Relaxed structures from a DFT study of Co on Ru's site at the basal ⟨a⟩ edge dislocation in Ru (P63/mmc)

They can include metastable forms and reference structures, such as a clean host or a free molecule. Learned potentials proposed many of the starting structures, and made any amorphous part.

The defect in the perfect supercell (CoRu255), relaxed in PBEsol with the first 18 atoms held:
256
Lattice="21.528 0 0 10.764 16.9908 0 0 0 9.3219" pbc="T T T"
Ru 9.419 6.372 0.775
Ru 12.11 6.372 0.775
Ru 20.183 10.619 0.775
Ru 22.874 10.619 0.775
Ru 10.764 0 1.555
Ru 10.764 4.248 1.555
Ru 21.528 12.743 1.555
Ru 10.764 2.124 3.106
Ru 21.528 14.867 3.106
Ru 9.419 6.372 5.436
Ru 12.11 6.372 5.436
Ru 20.183 10.619 5.436
Ru 22.874 10.619 5.436
Ru 10.764 0 6.216
Ru 10.764 4.248 6.216
Ru 21.528 12.743 6.216
Ru 10.764 2.124 7.767
Ru 21.528 14.867 7.767
Ru 4.032 2.121 0.774
Ru 6.723 2.122 0.776
Ru 9.417 2.124 0.775
Ru 12.11 2.124 0.775
Ru 14.805 2.122 0.776
Ru 17.496 2.121 0.773
Ru 20.201 2.112 0.785
Ru 22.855 2.111 0.785
Ru 4.036 6.37 0.775
Ru 6.727 6.372 0.775
Ru 14.801 6.372 0.775
Ru 17.493 6.37 0.775
Ru 20.183 6.37 0.775
Ru 22.873 6.37 0.775
Ru 6.729 10.621 0.775
Ru 9.419 10.621 0.775
Ru 12.109 10.621 0.775
Ru 14.8 10.621 0.775
Ru 17.491 10.619 0.775
Ru 25.565 10.619 0.775
Ru 9.437 14.88 0.785
Ru 12.09 14.88 0.785
Ru 14.796 14.87 0.773
Ru 17.487 14.869 0.776
Ru 20.181 14.868 0.774
Ru 22.874 14.867 0.775
Ru 25.569 14.869 0.776
Ru 28.26 14.87 0.774
Co 0.002 0 1.555
Ru 2.673 0 1.555
Ru 5.367 0 1.556
Ru 8.073 0 1.555
Ru 13.456 0 1.556
Ru 16.162 0 1.557
Ru 18.857 0 1.554
Ru 2.688 4.242 1.552
Ru 5.38 4.247 1.555
Ru 8.073 4.247 1.555
Ru 13.456 4.247 1.555
Ru 16.15 4.247 1.555
Ru 18.841 4.242 1.553
Ru 21.529 4.245 1.555
Ru 5.383 8.495 1.555
Ru 8.074 8.496 1.555
Ru 10.765 8.499 1.556
Ru 13.456 8.495 1.555
Ru 16.147 8.495 1.555
Ru 18.838 8.495 1.555
Ru 21.529 8.492 1.556
Ru 24.22 8.495 1.555
Ru 8.077 12.748 1.553
Ru 10.765 12.746 1.555
Ru 13.452 12.748 1.552
Ru 16.144 12.744 1.555
Ru 18.837 12.744 1.555
Ru 24.22 12.744 1.555
Ru 26.913 12.744 1.555
Ru 2.69 2.121 3.105
Ru 5.38 2.124 3.106
Ru 8.072 2.124 3.106
Ru 13.456 2.124 3.106
Ru 16.148 2.124 3.106
Ru 18.838 2.121 3.105
Ru 21.528 2.112 3.084
Ru 5.381 6.371 3.105
Ru 8.073 6.372 3.105
Ru 10.764 6.371 3.106
Ru 13.455 6.372 3.105
Ru 16.147 6.371 3.105
Ru 18.838 6.367 3.105
Ru 21.528 6.37 3.105
Ru 24.218 6.367 3.105
Ru 8.074 10.624 3.105
Ru 10.764 10.621 3.105
Ru 13.454 10.624 3.105
Ru 16.145 10.62 3.105
Ru 18.837 10.619 3.106
Ru 21.528 10.62 3.106
Ru 24.219 10.619 3.105
Ru 26.911 10.62 3.105
Ru 10.764 14.879 3.084
Ru 13.453 14.87 3.105
Ru 16.144 14.867 3.106
Ru 18.836 14.868 3.105
Ru 24.22 14.867 3.106
Ru 26.912 14.867 3.106
Ru 29.603 14.87 3.105
Ru 1.337 0 3.871
Ru 4.036 0 3.886
Ru 6.726 0 3.885
Ru 9.418 0 3.886
Ru 12.112 0 3.886
Ru 14.803 0 3.885
Ru 17.493 0 3.886
Ru 20.193 0 3.871
Ru 4.036 4.245 3.886
Ru 6.728 4.248 3.886
Ru 9.418 4.247 3.886
Ru 12.111 4.248 3.886
Ru 14.802 4.247 3.885
Ru 17.494 4.245 3.885
Ru 20.187 4.242 3.884
Ru 22.87 4.242 3.884
Ru 6.729 8.496 3.886
Ru 9.42 8.496 3.886
Ru 12.11 8.496 3.886
Ru 14.801 8.496 3.885
Ru 17.493 8.495 3.885
Ru 20.184 8.495 3.886
Ru 22.874 8.495 3.886
Ru 25.565 8.494 3.886
Ru 9.423 12.748 3.884
Ru 12.106 12.748 3.884
Ru 14.8 12.746 3.885
Ru 17.491 12.743 3.886
Ru 20.183 12.743 3.886
Ru 22.875 12.743 3.886
Ru 25.566 12.743 3.886
Ru 28.258 12.745 3.885
Ru 1.343 2.122 5.434
Ru 4.032 2.123 5.438
Ru 6.726 2.124 5.435
Ru 9.418 2.124 5.436
Ru 12.11 2.123 5.436
Ru 14.802 2.124 5.435
Ru 17.496 2.123 5.437
Ru 20.186 2.122 5.434
Ru 4.036 6.37 5.436
Ru 6.727 6.372 5.436
Ru 14.801 6.372 5.436
Ru 17.492 6.37 5.436
Ru 20.183 6.369 5.435
Ru 22.873 6.369 5.435
Ru 6.728 10.621 5.436
Ru 9.419 10.622 5.435
Ru 12.109 10.622 5.435
Ru 14.8 10.621 5.436
Ru 17.491 10.619 5.436
Ru 25.565 10.619 5.436
Ru 9.421 14.869 5.434
Ru 12.106 14.869 5.434
Ru 14.796 14.868 5.437
Ru 17.489 14.867 5.435
Ru 20.181 14.867 5.436
Ru 22.874 14.868 5.436
Ru 25.566 14.867 5.435
Ru 28.26 14.868 5.438
Ru 0.001 0 6.215
Ru 2.679 0 6.215
Ru 5.379 0 6.217
Ru 8.072 0 6.216
Ru 13.457 0 6.216
Ru 16.15 0 6.217
Ru 18.85 0 6.215
Ru 2.69 4.245 6.216
Ru 5.382 4.247 6.216
Ru 8.073 4.248 6.216
Ru 13.456 4.248 6.217
Ru 16.147 4.247 6.216
Ru 18.84 4.245 6.216
Ru 21.529 4.243 6.216
Ru 5.383 8.495 6.216
Ru 8.074 8.496 6.216
Ru 10.765 8.498 6.217
Ru 13.456 8.496 6.216
Ru 16.147 8.495 6.216
Ru 18.838 8.494 6.216
Ru 21.529 8.493 6.217
Ru 24.22 8.494 6.216
Ru 8.076 12.745 6.216
Ru 10.765 12.748 6.217
Ru 13.453 12.745 6.216
Ru 16.146 12.743 6.216
Ru 18.837 12.743 6.216
Ru 24.22 12.743 6.216
Ru 26.912 12.743 6.216
Ru 2.689 2.12 7.765
Ru 5.381 2.124 7.766
Ru 8.072 2.124 7.767
Ru 13.456 2.123 7.767
Ru 16.147 2.123 7.766
Ru 18.839 2.12 7.765
Ru 21.528 2.122 7.767
Ru 5.382 6.371 7.766
Ru 8.073 6.372 7.766
Ru 10.764 6.373 7.766
Ru 13.455 6.372 7.767
Ru 16.146 6.372 7.766
Ru 18.838 6.369 7.767
Ru 21.528 6.366 7.767
Ru 24.218 6.369 7.767
Ru 8.074 10.622 7.767
Ru 10.764 10.625 7.767
Ru 13.454 10.622 7.767
Ru 16.146 10.62 7.767
Ru 18.837 10.619 7.767
Ru 21.528 10.618 7.766
Ru 24.219 10.619 7.766
Ru 26.91 10.62 7.767
Ru 10.764 14.87 7.767
Ru 13.453 14.871 7.765
Ru 16.145 14.867 7.766
Ru 18.836 14.867 7.767
Ru 24.22 14.867 7.767
Ru 26.911 14.867 7.766
Ru 29.603 14.871 7.765
Ru 4.036 0 8.546
Ru 6.725 0 8.546
Ru 9.417 0 8.547
Ru 12.111 0 8.547
Ru 14.804 0 8.546
Ru 17.493 0 8.546
Ru 4.036 4.244 8.547
Ru 6.727 4.248 8.547
Ru 9.419 4.248 8.547
Ru 12.111 4.247 8.547
Ru 14.802 4.247 8.547
Ru 17.493 4.244 8.547
Ru 6.729 8.496 8.547
Ru 9.419 8.496 8.547
Ru 12.11 8.496 8.547
Ru 14.801 8.496 8.547
Ru 17.492 8.494 8.547
Ru 20.183 8.495 8.547
Ru 22.874 8.495 8.547
Ru 25.565 8.494 8.547
Ru 14.8 12.746 8.547
Ru 17.491 12.743 8.547
Ru 20.183 12.743 8.547
Ru 22.875 12.743 8.547
Ru 25.566 12.743 8.547
Ru 28.257 12.746 8.547
Ru 1.336 0 8.561
Ru 20.194 0 8.56
Ru 20.183 4.242 8.55
Ru 22.875 4.242 8.551
Ru 9.419 12.748 8.55
Ru 12.111 12.748 8.55
